Relaxed structures from a DFT study of the Lomer edge dislocation in BN (F-43m)

They can include metastable forms and reference structures, such as a clean host or a free molecule. Learned potentials proposed many of the starting structures, and made any amorphous part.

A clean dipole's atoms and cell (140 B and 140 N atoms), relaxed in r2SCAN:
280
Lattice="14.0068 -12.7079 -1.2528 11.736 12.7079 1.23 0 0 5.1053" pbc="T T T"
B 13.748 -12.254 0.029
N 15.042 -11.349 0.029
B 11.217 -8.608 0.018
B 13.779 -8.633 0.028
B 16.352 -8.637 0.028
N 9.948 -7.665 0.009
N 12.493 -7.724 0.026
N 15.064 -7.735 0.032
N 17.639 -7.729 0.026
B 13.759 -5.07 0.042
B 6.081 -4.971 0.013
B 8.651 -4.971 0.015
B 11.224 -5.003 0.02
B 16.362 -5.048 0.045
B 18.965 -5.024 0.029
N 4.803 -4.07 0.016
N 9.936 -4.073 0.019
N 12.491 -4.12 0.024
N 17.673 -4.127 0.049
N 20.277 -4.122 0.015
N 7.374 -4.049 0.018
B 11.244 -1.36 0.007
B 13.793 -1.408 0.015
B 21.594 -1.364 -0.013
B 24.165 -1.365 -0.013
B 3.557 -1.349 0.008
B 6.142 -1.287 0.03
B 8.668 -1.286 0.024
N 2.287 -0.456 0.008
N 4.852 -0.453 0.008
N 9.982 -0.451 0.003
N 12.545 -0.469 0.005
N 15.113 -0.504 0.017
N 20.305 -0.427 -0.02
N 22.897 -0.446 -0.016
N 15.014 -4.211 0.061
B 16.299 -1.528 0.146
B 19.027 -1.431 0.06
N 7.415 -0.467 0.105
N 17.659 -0.638 0.255
B 20.381 0.493 1.233
N 6.215 1.31 1.244
N 8.686 1.322 1.235
N 16.448 1.41 1.222
N 21.661 1.398 1.24
N 19.137 1.495 1.154
B 15.193 4.118 1.234
B 17.797 4.148 1.219
B 20.415 4.169 1.223
N 13.925 5.01 1.243
N 16.504 5.029 1.233
N 19.098 5.047 1.23
B 10.102 7.702 1.249
B 12.666 7.713 1.244
B 15.23 7.719 1.243
N 11.402 8.619 1.245
N 13.967 8.626 1.242
B 12.724 11.346 1.24
N 11.457 12.254 1.238
B 12.486 -10.434 1.301
B 15.051 -10.443 1.305
N 11.212 -9.513 1.294
N 13.771 -9.535 1.304
N 16.338 -9.541 1.302
B 9.942 -6.777 1.289
B 12.494 -6.831 1.305
B 15.069 -6.841 1.311
B 17.655 -6.836 1.306
N 13.764 -5.953 1.315
N 8.65 -5.869 1.289
N 11.217 -5.895 1.297
N 16.363 -5.937 1.316
N 18.951 -5.925 1.303
B 15.019 -3.312 1.314
B 4.783 -3.184 1.292
B 7.382 -3.161 1.312
B 9.971 -3.185 1.294
B 12.503 -3.213 1.292
B 17.675 -3.236 1.339
B 20.293 -3.225 1.289
N 16.272 -2.451 1.346
N 3.534 -2.27 1.287
N 6.103 -2.256 1.319
N 8.677 -2.25 1.319
N 11.236 -2.282 1.288
N 13.769 -2.327 1.293
N 19.047 -2.335 1.305
N 21.595 -2.276 1.269
B 4.885 0.433 1.265
N 7.436 0.401 1.257
B 9.977 0.439 1.257
B 12.546 0.446 1.271
B 15.116 0.415 1.271
B 2.31 0.453 1.28
B 22.927 0.463 1.255
B 17.813 0.667 1.256
N 3.617 1.351 1.281
N 11.279 1.354 1.268
N 13.869 1.355 1.263
N 24.213 1.369 1.256
B 7.485 4.047 1.258
B 4.914 4.063 1.27
B 10.061 4.074 1.254
B 12.627 4.087 1.252
N 6.212 4.972 1.267
N 8.785 4.976 1.257
N 11.363 4.996 1.251
B 7.537 7.686 1.26
N 8.836 8.609 1.251
B 19.166 2.429 2.437
B 19.241 -1.385 2.522
B 21.665 -1.355 2.542
B 24.185 -1.362 2.54
N 14.956 -0.524 2.549
N 20.474 -0.423 2.531
N 22.943 -0.447 2.536
B 11.308 2.27 2.541
B 13.889 2.271 2.53
B 16.454 2.349 2.471
B 21.673 2.306 2.513
N 4.899 3.165 2.528
N 7.473 3.154 2.541
N 10.055 3.177 2.514
N 12.624 3.175 2.531
N 15.183 3.217 2.507
N 17.799 3.255 2.482
N 20.423 3.281 2.48
B 6.225 5.872 2.545
B 8.793 5.877 2.533
B 11.364 5.893 2.526
B 13.929 5.91 2.521
B 16.509 5.925 2.513
B 19.096 5.937 2.512
N 7.524 6.786 2.539
N 10.093 6.798 2.528
N 12.662 6.812 2.523
N 15.233 6.824 2.518
N 17.81 6.838 2.516
B 8.848 9.519 2.522
B 11.411 9.525 2.519
B 13.97 9.53 2.516
N 10.15 10.435 2.518
N 12.71 10.437 2.517
B 13.745 -12.252 2.583
N 15.031 -11.349 2.582
B 11.215 -8.611 2.571
B 13.779 -8.635 2.581
B 16.354 -8.64 2.581
N 9.941 -7.672 2.562
N 12.49 -7.727 2.578
N 15.066 -7.737 2.584
N 17.643 -7.737 2.579
B 13.769 -5.055 2.589
B 6.079 -4.976 2.567
B 8.655 -4.976 2.569
B 11.227 -5 2.575
B 16.361 -5.042 2.595
B 18.964 -5.024 2.583
N 15.034 -4.182 2.604
N 4.799 -4.074 2.572
N 7.375 -4.065 2.573
N 9.944 -4.077 2.575
N 12.498 -4.113 2.577
N 17.667 -4.127 2.599
N 20.27 -4.115 2.574
B 16.046 -1.696 2.647
B 5.883 -1.508 2.576
B 8.899 -1.486 2.571
B 3.524 -1.367 2.561
B 11.253 -1.373 2.56
B 13.728 -1.405 2.561
N 2.286 -0.456 2.56
N 4.864 -0.461 2.556
N 9.956 -0.458 2.551
N 12.5 -0.472 2.556
B 18.157 -0.238 2.56
B 6.201 2.215 2.593
B 8.722 2.227 2.585
B 3.618 2.263 2.556
N 17.046 -0.882 2.938
B 17.959 1.063 3.429
N 11.214 -9.51 3.849
B 9.943 -6.778 3.841
N 8.65 -5.87 3.842
N 11.219 -5.896 3.848
B 7.382 -3.155 3.841
N 3.539 -2.267 3.841
N 11.229 -2.28 3.844
N 21.591 -2.274 3.827
N 6.13 -2.228 3.849
N 8.649 -2.222 3.845
B 15.113 0.391 3.806
B 2.301 0.462 3.837
B 4.908 0.5 3.836
B 9.961 0.501 3.83
B 12.56 0.452 3.828
B 20.399 0.501 3.792
B 22.932 0.465 3.81
N 3.571 1.353 3.83
N 6.076 1.391 3.803
N 8.83 1.414 3.799
N 11.33 1.359 3.82
N 13.892 1.352 3.819
N 21.672 1.398 3.804
N 24.213 1.369 3.811
N 16.483 1.486 3.766
N 19.234 1.613 3.751
B 4.921 4.055 3.822
B 7.485 4.058 3.811
B 10.053 4.066 3.806
B 12.625 4.084 3.805
B 15.196 4.112 3.791
B 17.794 4.139 3.778
B 20.403 4.156 3.781
N 6.211 4.972 3.819
N 8.786 4.976 3.809
N 11.359 4.988 3.804
N 13.925 5.007 3.797
N 16.505 5.025 3.786
N 19.095 5.039 3.784
B 7.534 7.69 3.817
B 10.1 7.703 3.803
B 12.666 7.715 3.797
B 15.231 7.721 3.797
N 8.832 8.613 3.804
N 11.4 8.62 3.798
N 13.967 8.628 3.795
B 12.725 11.345 3.792
N 11.468 12.254 3.791
B 12.488 -10.432 3.855
B 15.051 -10.442 3.858
N 13.772 -9.534 3.858
N 16.338 -9.541 3.859
B 12.495 -6.83 3.855
B 15.07 -6.839 3.862
B 17.655 -6.835 3.858
N 13.767 -5.95 3.862
N 16.362 -5.935 3.866
N 18.95 -5.925 3.855
B 15.005 -3.327 3.92
B 4.783 -3.182 3.854
B 9.967 -3.182 3.855
B 12.5 -3.211 3.855
B 17.652 -3.233 3.875
B 20.277 -3.205 3.85
N 13.761 -2.326 3.861
N 19.016 -2.297 3.861
N 16.232 -2.5 3.974
B 17.464 -0.278 4.028
B 6.2 2.218 5.02
B 8.723 2.232 5.017
B 19.155 2.417 5.042
B 3.618 2.263 5.102
B 11.308 2.271 5.087
B 13.891 2.272 5.086
B 16.469 2.333 5.061
B 21.675 2.311 5.073
N 4.899 3.166 5.112
N 7.473 3.157 5.076
N 10.056 3.179 5.098
N 12.624 3.176 5.087
N 15.19 3.21 5.069
N 17.799 3.246 5.054
N 20.42 3.281 5.062
B 6.225 5.871 5.098
B 8.794 5.875 5.086
B 11.363 5.893 5.079
B 13.928 5.91 5.072
B 16.508 5.925 5.066
B 19.096 5.937 5.065
N 7.525 6.784 5.09
N 10.094 6.797 5.08
N 12.662 6.812 5.073
N 15.231 6.823 5.071
N 17.81 6.837 5.07
B 8.845 9.519 5.08
B 11.41 9.525 5.073
B 13.97 9.53 5.072
N 10.149 10.435 5.073
N 12.712 10.438 5.07
